Relaxed structures from a DFT study of interstitial H near the interface of amorphous HfO2 on amorphous InGaZnO4

They can include metastable forms and reference structures, such as a clean host or a free molecule. Learned potentials proposed many of the starting structures, and made any amorphous part.

A periodic cell (Ga20HHf40In20O160Zn20, charge +1), relaxed in r2SCAN:
261
Lattice="11 0 0 0 11 0 0 0 26.3517" pbc="T T T"
O 7.918 1.049 0.081
O 6.089 8.395 0.114
In 1.759 9.307 0.256
O 4.404 5.711 0.442
O 5.215 0.075 0.461
Ga 0.895 4.338 0.706
O 3.478 8.267 0.673
O 10.378 5.574 0.826
In 9.572 2.158 0.925
Zn 5.26 2.014 1.002
O 0.248 7.939 1.117
O 7.653 9.788 1.545
Zn 7.004 7.505 1.609
O 7.201 5.436 1.699
In 4.867 9.579 1.839
In 1.894 1.043 1.9
In 9.715 9.542 1.875
O 0.756 10.288 1.854
O 0.763 2.844 1.971
O 1.862 5.376 1.968
Zn 7.299 0.604 2.102
O 3.669 2.157 2.177
Ga 9.027 5.517 2.205
In 3.672 6.603 2.216
O 8.815 7.46 2.306
O 6.634 2.419 2.377
Ga 0.695 6.779 2.492
O 9.241 3.669 2.627
O 9.275 0.862 2.677
O 5.388 7.759 2.788
O 3.212 10.466 2.825
Zn 2.961 3.776 2.872
Zn 6.229 4.211 2.926
O 2.022 7.844 3.129
O 4.525 4.879 3.447
O 5.859 10.863 3.415
O 10.482 5.933 3.622
Ga 1.624 9.632 3.571
Zn 4.253 0.962 3.705
In 0.111 3.841 3.782
Zn 8.183 2.474 3.885
O 10.352 9.287 3.94
O 1.207 0.662 4.081
In 9.143 7.598 4.536
In 10.188 0.371 4.617
O 2 4.014 4.557
O 7.682 5.999 4.553
In 5.816 7.21 4.759
O 3.697 6.841 4.926
Ga 6.839 10.395 4.873
O 6.783 3.295 5.041
O 7.316 8.671 4.996
O 10.136 2.683 5.187
O 8.172 0.691 5.262
O 3.754 1.773 5.373
O 2.067 9.48 5.412
In 3.673 4.817 5.501
Ga 7.27 4.83 5.918
In 2.015 0.675 6.057
Zn 5.438 2.184 6.072
Ga 2.993 8.046 6.076
O 5.641 5.626 6.322
O 5.972 0.111 6.354
O 9.895 7.533 6.512
O 10.953 10.766 6.522
O 4.745 8.518 6.681
Zn 0.361 8.826 6.79
Ga 10.59 3.111 6.928
Ga 7.727 1.001 7.114
O 0.03 4.817 7.447
O 8.312 4.912 7.44
O 1.814 7.48 7.352
O 0.979 1.987 7.523
O 3.268 4.514 7.507
Ga 4.835 10.177 7.472
O 6.452 2.275 7.727
Ga 9.71 6.143 7.66
Zn 5.552 7.027 7.688
O 3.101 10.764 7.668
O 9.186 2.203 7.793
Zn 1.728 5.648 7.98
O 8.438 10.649 8.139
In 10.4 0.439 8.478
O 7.171 7.328 8.676
O 0.505 9.527 8.849
In 7.805 3.473 8.966
Zn 1.991 2.328 9.074
Ga 4.238 4.58 9.132
O 5.682 10.444 9.067
O 4.481 6.486 9.2
Ga 2.285 10.044 9.196
In 7.5 9.239 9.297
Zn 5.489 1.452 9.448
O 10.131 6.689 9.429
O 3.899 2.76 9.516
O 6.073 4.505 9.93
O 3.56 8.942 9.903
O 2.346 5.484 9.976
Ga 10.797 8.376 10.134
O 2.067 0.546 10.168
O 7.177 1.943 10.311
O 10.14 0.96 10.465
In 6.259 6.613 10.499
Ga 3.087 7.201 10.459
O 9.162 9.078 10.662
O 1.245 2.848 10.821
O 8.89 3.972 10.757
Ga 9.502 5.701 10.889
Ga 4.811 9.928 11.009
O 1.327 7.892 11.067
O 6.354 8.793 11.114
O 4.956 0.751 11.28
In 8.36 0.63 11.374
Ga 1.604 4.519 11.388
In 3.299 1.955 11.47
Zn 0.697 0.626 11.662
Zn 6.818 3.337 11.718
O 8.029 6.472 11.672
O 4.446 6.751 11.826
O 10.968 5.222 11.927
O 3.198 3.986 12.254
O 0.176 9.92 12.502
In 9.906 3.193 12.606
In 8.446 8.435 12.625
O 4.032 9.452 12.646
Ga 4.349 5.233 12.849
O 7.941 2.138 12.928
Ga 0.948 8.328 12.937
O 2.354 0.989 13.013
O 5.994 4.415 13.099
O 8.048 10.506 13.058
Zn 5.343 8.24 13.236
O 10.264 7.496 13.334
O 10.76 1.519 13.401
O 1.854 6.72 13.481
Zn 7.407 5.768 13.711
O 0.829 3.801 13.868
O 9.151 4.725 13.909
O 6.998 7.662 13.925
Zn 3.147 10.415 14.009
Zn 10.2 10.676 13.955
Hf 0.095 5.689 14.084
Hf 7.454 1.017 14.628
Hf 1.612 2.013 14.602
O 4.196 5.663 14.647
O 1.808 8.923 14.752
O 4.543 8.332 15.132
Hf 2.904 7.221 15.209
O 5.761 2.17 15.326
O 0.496 0.043 15.471
O 3.168 0.66 15.521
Hf 5.154 4.073 15.547
O 8.866 10.882 15.47
H 2.245 4.67 15.602
O 6.135 10.665 15.596
O 8.65 2.425 15.676
O 2.99 3.415 15.722
O 6.973 5.104 15.668
O 1.666 5.546 15.772
O 10.153 5.967 15.89
Hf 8.826 4.412 16.071
O 0.639 2.3 16.336
Hf 5.897 8.799 16.483
Hf 10.016 1.116 16.593
Hf 4.788 0.793 16.715
Hf 1.054 9.588 16.755
O 7.578 7.871 16.945
O 2.268 7.77 17.097
O 10.659 8.138 17.217
O 10.87 4.234 17.541
O 5.252 4.304 17.471
Hf 0.505 6.277 17.455
Hf 1.857 3.282 17.63
O 5.073 7.383 17.792
O 4.838 9.976 17.809
O 8.235 4.625 17.948
O 10.412 10.538 17.873
O 6.039 1.468 18.175
O 3.527 2.081 18.161
Hf 6.689 6.053 18.171
Hf 8.935 8.698 18.246
O 2.226 10.307 18.167
O 9.365 1.911 18.351
O 2.068 5.159 18.546
O 7.907 10.365 18.74
Hf 3.506 8.505 18.898
O 1.101 2.116 19.03
Hf 5.247 3.175 19.217
Hf 9.899 3.734 19.267
O 10.58 6.079 19.288
O 8.037 7.138 19.284
Hf 9.74 0.408 19.708
Hf 2.62 0.804 19.69
O 1.657 7.818 19.679
O 5.835 5.262 19.755
Hf 6.516 0.43 19.955
O 9.92 8.834 20.047
O 6.907 2.531 20.283
O 4.629 1.306 20.385
Hf 1.413 5.806 20.393
O 3.248 9.932 20.435
O 8.654 4.718 20.466
O 4.289 7.573 20.537
O 0.583 0.047 20.588
O 9.792 2.203 20.778
O 4.11 3.812 20.777
O 0.438 4.107 20.773
Hf 9.253 6.609 20.913
O 8.242 0.247 21.084
Hf 0.701 9.059 21.087
O 2.346 1.892 21.449
O 6.093 9.924 21.409
Hf 4.689 5.725 21.564
Hf 7.649 3.607 21.847
O 0.167 6.983 21.757
Hf 0.474 2.298 21.874
O 7.983 7.777 21.922
O 2.586 5.959 21.986
Hf 4.245 9.203 22.18
Hf 4.174 2.333 22.348
O 6.512 5.203 22.295
Hf 7.968 9.731 22.446
O 2.14 8.695 22.516
O 10.123 9.507 22.604
O 4.107 0.184 22.815
O 8.923 5.473 22.816
O 6.22 2.442 22.907
O 5.118 7.379 23.024
O 4.168 4.28 23.212
O 8.788 2.84 23.337
O 0.608 0.826 23.448
O 0.481 3.415 23.532
Hf 1.584 6.988 23.468
Hf 7.259 6.694 23.57
O 8.55 0.06 24.057
O 7.247 8.745 24.127
O 3.302 2.08 24.296
Hf 9.728 4.407 24.399
Hf 10.441 10.425 24.411
O 3.981 9.23 24.484
O 6.155 0.304 24.576
Hf 7.339 1.993 24.619
O 0.126 6.029 24.559
O 2.986 6.338 24.703
Hf 4.156 0.198 24.854
O 5.905 5.839 24.891
O 0.67 8.625 24.877
Hf 1.242 2.042 25
Hf 4.023 4.354 25.182
O 8.543 6.342 25.201
Hf 4.612 7.428 25.334
O 8.252 3.622 25.65
O 5.593 3.074 25.745
Hf 7.299 10.021 25.806
O 10.84 0.783 25.944
O 10.774 3.304 25.92
Hf 10.194 7.271 25.853
O 9.336 9.229 25.92
O 2.286 3.684 26.002
O 2.413 0.357 26.103
Zn 6.827 4.803 26.275

A periodic cell (Ga20HHf40In20O160Zn20, charge +1), relaxed in r2SCAN:
261
Lattice="11 0 0 0 11 0 0 0 26.3517" pbc="T T T"
O 7.939 1.024 0.069
O 6.109 8.373 0.099
In 1.77 9.291 0.271
O 4.432 5.685 0.43
O 5.216 0.071 0.464
Ga 0.915 4.326 0.708
O 3.494 8.248 0.661
O 10.386 5.553 0.822
In 9.583 2.151 0.912
Zn 5.248 2.012 1.006
O 0.25 7.922 1.127
O 7.648 9.774 1.538
Zn 6.992 7.474 1.606
O 7.202 5.413 1.692
In 4.871 9.568 1.833
In 1.891 1.035 1.903
In 9.713 9.536 1.861
O 0.756 10.278 1.85
O 0.764 2.837 1.976
O 1.866 5.366 1.978
Zn 7.292 0.598 2.077
O 3.664 2.153 2.192
Ga 9.03 5.497 2.189
In 3.672 6.585 2.187
O 8.806 7.441 2.292
O 6.632 2.422 2.366
Ga 0.696 6.77 2.509
O 9.237 3.652 2.627
O 9.271 0.849 2.652
O 5.375 7.745 2.787
O 3.206 10.448 2.821
Zn 2.972 3.768 2.915
Zn 6.204 4.215 2.929
O 2.025 7.84 3.13
O 5.846 10.864 3.399
O 4.511 4.901 3.479
O 10.468 5.919 3.619
Ga 1.621 9.626 3.581
Zn 4.228 0.936 3.714
In 0.101 3.831 3.785
Zn 8.146 2.468 3.868
O 10.324 9.281 3.927
O 1.197 0.639 4.083
O 7.627 6.003 4.547
In 9.095 7.599 4.503
In 10.158 0.371 4.587
O 1.986 4.01 4.581
In 5.765 7.205 4.772
Ga 6.807 10.392 4.868
O 6.745 3.293 5.029
O 3.656 6.853 4.976
O 7.269 8.665 4.996
O 8.13 0.699 5.238
O 10.141 2.661 5.187
O 3.702 1.745 5.375
O 2.041 9.472 5.436
In 3.614 4.842 5.566
Ga 7.216 4.832 5.905
In 1.971 0.665 6.081
Zn 5.378 2.2 6.051
Ga 2.958 8.047 6.138
O 5.92 0.108 6.343
O 5.592 5.619 6.347
O 9.868 7.535 6.463
O 10.909 10.757 6.486
O 4.699 8.518 6.749
Zn 0.331 8.822 6.764
Ga 10.552 3.095 6.937
Ga 7.651 1.014 7.088
O 10.995 4.804 7.439
O 8.261 4.937 7.421
O 1.756 7.479 7.394
Ga 4.795 10.195 7.496
O 0.92 1.961 7.583
O 3.202 4.545 7.583
Ga 9.687 6.138 7.595
O 6.372 2.29 7.705
Zn 5.469 6.991 7.74
O 3.059 10.783 7.72
O 9.103 2.21 7.752
Zn 1.659 5.66 8.079
O 8.353 10.626 8.081
In 10.307 0.421 8.405
O 7.09 7.325 8.719
O 0.485 9.574 8.839
In 7.706 3.5 8.923
O 5.629 10.479 9.097
Zn 1.913 2.334 9.155
Ga 4.098 4.583 9.267
O 4.4 6.492 9.28
O 10.108 6.741 9.34
In 7.438 9.246 9.299
Ga 2.257 10.059 9.254
Zn 5.377 1.474 9.467
O 3.812 2.742 9.579
O 5.981 4.516 10.022
O 3.518 8.952 9.987
O 2.27 5.471 10.099
Ga 10.766 8.394 10.083
O 2.051 0.534 10.288
O 7.074 2.003 10.276
O 10.005 0.978 10.356
Ga 3.024 7.2 10.545
O 8.859 4.038 10.623
In 6.188 6.634 10.555
O 9.14 9.083 10.633
Ga 9.44 5.776 10.782
O 1.192 2.845 10.91
O 1.265 7.958 11.078
O 6.304 8.804 11.131
Ga 4.769 9.95 11.07
In 8.252 0.712 11.336
O 4.916 0.773 11.343
Zn 0.539 0.693 11.539
In 3.233 1.932 11.605
Ga 1.535 4.499 11.601
Zn 6.653 3.385 11.693
O 8.003 6.503 11.662
O 10.842 5.337 11.881
O 4.411 6.778 11.935
O 3.287 4.001 12.183
In 9.747 3.304 12.462
O 0.184 10.022 12.544
In 8.399 8.497 12.579
O 4.014 9.515 12.737
O 7.807 2.21 12.894
Ga 4.33 5.238 12.94
Ga 0.926 8.397 12.948
O 7.873 10.54 12.948
O 10.626 1.584 13.118
O 6.025 4.486 13.195
Zn 5.34 8.284 13.282
O 2.45 1.196 13.377
O 1.835 6.734 13.437
O 10.226 7.587 13.373
O 0.885 3.968 13.576
Zn 7.484 5.85 13.764
O 9.145 4.724 13.934
O 7.022 7.709 13.92
Zn 10.15 10.778 13.912
Hf 0.009 5.809 14.057
Zn 3.102 10.478 14.091
Hf 7.222 0.981 14.54
Hf 1.174 2.2 14.56
O 1.718 8.915 14.721
O 4.109 5.46 14.78
O 5.391 2.085 15.203
Hf 2.898 7.227 15.187
O 4.615 8.176 15.17
O 8.779 10.873 15.286
O 0.467 0.401 15.536
Hf 5.468 4.096 15.473
O 6.056 10.638 15.63
O 10.489 2.779 15.66
H 1.995 4.679 15.653
O 7.126 5.16 15.739
O 1.631 5.614 15.749
O 8.033 2.312 15.803
O 2.349 3.127 15.937
O 10.178 5.926 15.941
O 3.078 10.884 15.993
Hf 9.029 4.216 16.069
Hf 9.721 1.126 16.529
Hf 5.906 8.776 16.562
Hf 1.234 9.809 16.702
Hf 4.717 0.771 16.756
O 7.635 7.916 16.916
O 2.36 7.814 17.072
O 10.793 8.208 17.155
O 5.263 4.178 17.399
Hf 0.587 6.362 17.471
O 0.104 4.194 17.626
O 5.167 7.329 17.836
O 10.445 10.587 17.778
Hf 1.985 3.36 17.872
O 8.394 4.571 17.927
O 4.928 9.938 17.984
Hf 6.83 6.02 18.116
O 6.066 1.397 18.154
O 3.584 2.038 18.234
Hf 9.056 8.713 18.174
O 9.337 1.939 18.337
O 2.208 10.206 18.361
O 2.241 5.278 18.59
O 7.998 10.371 18.648
O 1.085 1.921 18.872
Hf 3.564 8.467 18.927
Hf 5.341 3.131 19.197
Hf 9.952 3.714 19.25
O 8.148 7.122 19.222
O 10.643 6.081 19.276
Hf 9.833 0.401 19.652
Hf 2.666 0.731 19.738
O 5.951 5.196 19.683
O 1.704 7.79 19.693
Hf 6.565 0.358 19.905
O 10.006 8.898 19.996
O 6.981 2.474 20.263
O 4.697 1.261 20.408
Hf 1.462 5.811 20.415
O 8.731 4.704 20.472
O 3.273 9.88 20.515
O 4.347 7.528 20.56
O 0.633 0.066 20.655
O 4.18 3.792 20.739
O 0.574 4.029 20.67
O 9.843 2.191 20.761
Hf 9.298 6.599 20.894
O 8.313 0.184 21.012
Hf 0.774 9.06 21.081
O 2.385 1.914 21.417
O 6.14 9.897 21.413
Hf 4.74 5.685 21.535
Hf 7.693 3.574 21.82
O 0.2 6.97 21.753
Hf 0.506 2.255 21.881
O 8.02 7.76 21.889
O 2.631 5.936 22.005
Hf 4.301 9.181 22.214
Hf 4.225 2.305 22.331
O 6.561 5.185 22.259
Hf 8.027 9.716 22.419
O 2.176 8.669 22.546
O 10.171 9.48 22.604
O 4.136 0.174 22.824
O 8.964 5.467 22.813
O 6.263 2.425 22.895
O 5.164 7.349 23.041
O 4.215 4.255 23.187
O 8.823 2.825 23.323
O 0.658 0.804 23.453
O 0.506 3.401 23.517
Hf 1.613 6.967 23.476
Hf 7.292 6.677 23.556
O 8.584 0.053 24.033
O 7.303 8.726 24.109
O 3.335 2.078 24.292
Hf 9.752 4.396 24.393
Hf 10.473 10.407 24.407
O 4.032 9.216 24.484
O 6.18 0.285 24.577
Hf 7.374 1.966 24.605
O 0.153 6.011 24.569
O 3.015 6.309 24.702
Hf 4.178 0.189 24.862
O 5.942 5.805 24.878
O 0.692 8.608 24.89
Hf 1.27 2.032 25.003
Hf 4.048 4.324 25.159
O 8.566 6.321 25.196
Hf 4.646 7.396 25.319
O 8.279 3.593 25.645
O 5.613 3.05 25.74
Hf 7.322 9.995 25.793
O 10.858 0.776 25.936
O 10.802 3.294 25.913
Hf 10.212 7.253 25.854
O 9.357 9.221 25.918
O 2.311 3.67 26.005
O 2.429 0.348 26.102
Zn 6.842 4.765 26.27

A periodic cell (Ga20HHf40In20O160Zn20, charge -1), relaxed in r2SCAN:
261
Lattice="11 0 0 0 11 0 0 0 26.3517" pbc="T T T"
O 7.862 1.028 0.028
O 6.05 8.378 0.068
In 1.703 9.314 0.235
O 4.345 5.71 0.43
O 5.15 0.075 0.452
Ga 0.835 4.346 0.721
O 3.424 8.27 0.669
In 9.492 2.172 0.911
O 10.325 5.586 0.859
Zn 5.215 2.018 1.009
O 0.206 7.954 1.106
O 7.587 9.783 1.516
Zn 6.97 7.524 1.601
O 7.16 5.443 1.703
In 4.813 9.581 1.835
O 0.719 10.298 1.828
In 1.847 1.049 1.934
In 9.668 9.589 1.866
O 0.727 2.855 1.982
O 1.817 5.387 1.964
Zn 7.254 0.599 2.081
O 3.636 2.154 2.187
Ga 8.973 5.53 2.247
In 3.63 6.601 2.232
O 6.642 2.435 2.308
O 8.79 7.487 2.272
Ga 0.647 6.788 2.481
O 9.253 0.826 2.621
O 9.206 3.669 2.65
O 5.352 7.769 2.774
O 3.168 10.453 2.831
Zn 2.926 3.776 2.89
Zn 6.195 4.205 2.942
O 1.975 7.845 3.132
O 4.485 4.89 3.425
O 5.817 10.88 3.392
O 10.441 5.951 3.629
Ga 1.574 9.627 3.592
Zn 4.192 0.94 3.728
In 0.084 3.86 3.806
Zn 8.138 2.468 3.874
O 10.35 9.307 3.923
O 1.196 0.636 4.087
O 7.673 6.028 4.5
In 9.133 7.631 4.531
In 10.172 0.392 4.62
O 1.98 4.037 4.57
In 5.792 7.242 4.761
Ga 6.814 10.424 4.847
O 3.672 6.841 4.934
O 6.725 3.335 4.977
O 7.306 8.703 4.962
O 8.139 0.741 5.202
O 10.167 2.647 5.2
O 3.702 1.756 5.387
O 2.054 9.462 5.442
In 3.674 4.812 5.524
Ga 7.268 4.852 5.866
In 1.993 0.655 6.106
Zn 5.385 2.217 6.07
Ga 2.997 8.034 6.116
O 5.953 0.132 6.329
O 5.653 5.657 6.309
O 9.919 7.562 6.492
O 10.949 10.784 6.524
O 4.758 8.512 6.693
Zn 0.386 8.847 6.8
Ga 10.606 3.087 6.949
Ga 7.718 1.027 7.081
O 0.074 4.808 7.376
O 8.337 4.927 7.369
O 1.832 7.481 7.414
O 3.291 4.495 7.549
Ga 4.866 10.177 7.479
O 0.969 1.961 7.636
Ga 9.758 6.13 7.593
O 6.436 2.299 7.687
Zn 5.588 7.019 7.716
O 3.131 10.77 7.73
O 9.167 2.208 7.782
Zn 1.748 5.631 8.008
O 8.456 10.629 8.034
In 10.368 0.451 8.499
O 7.224 7.302 8.694
In 7.764 3.53 8.913
O 0.587 9.579 8.873
O 5.728 10.44 9.064
Zn 2.011 2.288 9.178
Ga 4.216 4.567 9.205
O 4.503 6.495 9.222
In 7.576 9.233 9.266
Ga 2.374 10.039 9.272
Zn 5.45 1.413 9.426
O 10.305 6.649 9.35
O 3.903 2.71 9.592
O 6.059 4.52 10.005
O 2.398 5.427 10.029
Ga 10.915 8.321 10.069
O 3.628 8.955 10.062
O 2.12 0.489 10.334
O 7.102 2.043 10.273
O 9.992 0.986 10.509
O 9.104 3.961 10.511
In 6.329 6.613 10.543
Ga 3.161 7.168 10.505
O 9.293 8.994 10.625
Ga 9.687 5.668 10.803
O 1.297 2.766 10.976
O 1.395 7.88 11.103
O 6.505 8.763 11.116
Ga 4.938 9.844 11.15
In 8.098 0.543 11.281
O 5.057 0.685 11.354
Ga 1.711 4.457 11.479
Zn 0.582 0.558 11.565
In 3.353 1.847 11.606
O 8.198 6.356 11.64
Zn 6.62 3.279 11.711
O 4.519 6.753 11.849
O 0.05 5.144 11.983
O 3.396 3.953 12.2
In 9.773 3.08 12.318
In 8.524 8.387 12.518
O 0.289 9.95 12.636
O 7.837 2.088 12.884
Ga 4.438 5.262 12.863
O 4.315 9.41 12.864
Ga 1.046 8.304 12.974
O 6.12 4.479 13.141
O 8.075 10.455 13.056
O 10.786 1.57 13.264
O 2.659 0.98 13.365
O 10.371 7.467 13.389
O 1.992 6.659 13.48
Zn 7.761 5.689 13.652
Zn 5.563 8.276 13.659
O 1.323 3.859 13.859
O 7.228 7.531 13.857
Zn 10.054 10.682 13.869
O 9.442 4.481 13.954
Hf 0.159 5.735 14.138
H 2.178 4.162 14.206
Zn 3.307 10.273 14.189
Hf 7.308 0.932 14.613
Hf 1.367 1.828 14.597
O 4.207 5.486 14.714
O 1.851 8.823 14.76
O 5.55 2.225 15.089
Hf 2.99 7.14 15.298
Hf 5.627 4.2 15.393
O 8.812 10.823 15.412
O 4.714 8.215 15.462
O 0.492 0.191 15.552
O 7.346 5.079 15.585
O 8.322 2.303 15.727
O 5.947 10.798 15.726
O 1.609 5.669 15.837
O 2.796 2.601 15.889
O 10.141 5.962 15.915
O 0.005 2.681 16.003
O 3.133 10.803 16.055
Hf 9.159 4.196 16.168
Hf 9.839 1.089 16.59
Hf 4.455 1.208 16.557
Hf 1.249 9.662 16.72
O 7.505 7.779 16.916
Hf 5.952 9.055 16.953
O 10.749 8.206 17.124
O 2.374 7.825 17.173
O 5.37 4.314 17.341
Hf 1.684 3.282 17.526
Hf 0.547 6.364 17.451
O 10.831 4.299 17.674
O 10.258 10.533 17.839
O 8.268 4.567 17.942
O 5.832 1.499 18.029
O 5.122 7.475 18.041
Hf 8.957 8.655 18.137
Hf 6.735 6.07 18.156
O 9.229 1.899 18.346
O 3.412 2.242 18.293
O 7.478 10.044 18.288
O 2.075 10.229 18.393
O 4.849 10.039 18.472
O 2.06 5.097 18.562
O 0.935 1.913 18.719
Hf 3.488 8.493 19.03
Hf 5.183 3.22 19.166
Hf 9.759 3.7 19.305
O 10.546 6.135 19.327
O 8.088 7.13 19.261
Hf 6.242 0.233 19.684
Hf 9.796 0.37 19.692
Hf 2.539 0.795 19.715
O 5.793 5.273 19.721
O 1.626 7.739 19.708
O 9.942 9.021 19.937
O 6.799 2.499 20.186
O 4.532 1.253 20.381
Hf 1.342 5.741 20.378
O 8.59 4.718 20.531
O 2.972 9.899 20.623
O 8.091 0.036 20.695
O 0.557 0.144 20.681
O 0.356 4.024 20.718
O 4.217 7.585 20.683
O 9.688 2.139 20.804
O 4.117 3.816 20.794
Hf 9.223 6.609 20.95
Hf 0.763 9.079 21.059
O 2.248 2.001 21.379
O 5.957 9.922 21.43
Hf 4.63 5.709 21.594
Hf 7.474 3.542 21.771
O 0.117 7.016 21.759
Hf 0.37 2.254 21.907
O 7.899 7.808 21.858
O 2.499 5.906 21.991
Hf 4.092 2.32 22.331
O 6.473 5.209 22.289
Hf 4.16 9.206 22.271
Hf 7.878 9.764 22.341
O 10.057 9.56 22.533
O 2.057 8.662 22.608
O 3.991 0.209 22.838
O 6.117 2.406 22.881
O 8.912 5.606 22.856
O 5.067 7.379 23.101
O 4.12 4.279 23.214
O 8.661 2.904 23.284
O 0.585 0.816 23.457
O 0.372 3.41 23.536
Hf 1.494 6.944 23.47
Hf 7.208 6.728 23.573
O 8.482 0.121 23.939
O 7.238 8.775 24.072
O 3.228 2.111 24.291
Hf 9.644 4.419 24.386
Hf 10.351 10.419 24.364
O 3.928 9.253 24.511
O 6.084 0.3 24.558
Hf 7.265 1.991 24.601
O 0.048 6.019 24.603
O 2.919 6.322 24.697
Hf 4.085 0.231 24.873
O 5.862 5.819 24.887
O 0.573 8.622 24.874
Hf 1.167 2.045 25.025
Hf 3.968 4.337 25.184
O 8.452 6.344 25.245
Hf 4.547 7.402 25.339
O 8.196 3.601 25.647
O 5.534 3.046 25.721
Hf 7.229 10.014 25.775
O 10.744 0.791 25.904
O 10.707 3.324 25.928
Hf 10.116 7.279 25.879
O 9.259 9.252 25.882
O 2.22 3.688 26.003
O 2.341 0.39 26.102
Zn 6.806 4.829 26.275
